Relaxed point defects in CrVZr2N4 (R-3m)

Each is one defect in a periodic cell, named by the atoms that it adds and removes. Nearby atoms may have rearranged, and its site needn't be the most stable one. Unless it was free, the lattice is the bulk crystal's, which may come from another functional.

One interstitial H atom (Cr8HN32V8Zr16, net moment 0.5 μB), relaxed in r2SCAN with the lattice free:
65
Lattice="0 -3.6276 19.5706 0 -18.1747 39.1345 3.1845 27.262 -58.7017" pbc="T T T"
N 3.18 25.44 -52.639
Zr 3.182 23.623 -46.49
N 3.184 23.625 -42.839
Zr 3.184 19.981 -41.599
N 3.184 21.806 -40.275
Cr 3.184 23.625 -39.153
N 3.183 19.989 -38.048
Zr 3.182 21.808 -36.725
N 3.183 18.164 -35.461
V 3.184 19.974 -34.209
Zr 3.157 18.184 -31.845
N 3.18 14.536 -30.503
Cr 3.074 16.294 -29.337
V 3.183 12.704 -24.42
N 1.591 11.805 -23.287
N 3.184 14.537 -23.272
Zr 3.183 10.893 -22.031
N 1.591 9.979 -20.7
N 3.183 12.719 -20.707
Cr 1.591 11.803 -19.586
Cr 3.183 14.538 -19.586
N 3.184 10.901 -18.481
Zr 1.591 9.985 -17.155
V 1.591 8.184 -14.755
V 3.184 10.886 -14.641
N 1.591 9.987 -13.517
Zr 1.591 6.324 -12.284
N 1.591 8.175 -10.95
H 1.591 8.127 -9.913
N 1.591 6.353 -8.688
N 3.182 9.089 -8.695
Zr 1.591 8.176 -7.331
N 1.591 4.532 -6.111
N 3.179 7.267 -6.089
V 1.591 6.366 -4.949
N 1.591 2.719 -3.72
Zr 1.591 4.53 -2.454
N 1.591 0.891 -1.133
Cr 1.591 2.716 -0.018
N 1.591 4.534 1.095
Zr 1.591 0.898 2.416
N 1.591 2.718 3.662
V 1.591 -0.919 4.813
N 1.591 0.904 6.017
Zr 1.591 -2.741 7.305
N 0.002 -3.639 8.631
N 1.591 -0.924 8.647
Cr 1.591 0.905 9.745
Cr 1.591 -4.447 9.801
Cr 0.108 -1.881 9.798
N 1.591 -2.738 10.878
Zr 1.591 -0.914 12.21
N 1.591 -4.556 13.463
V 1.591 -2.718 14.607
V 0 -5.471 14.714
Zr 1.591 -4.558 17.11
N 1.591 -4.553 20.663
N 1.591 -6.375 23.233
N 0.003 -10.909 25.63
N 0 -9.086 30.439
Zr 0.001 -12.726 31.779
N 0.003 -10.908 33.045
Zr 0 -14.541 41.544
N 0 -18.186 42.808
Zr 0.026 -18.165 46.424
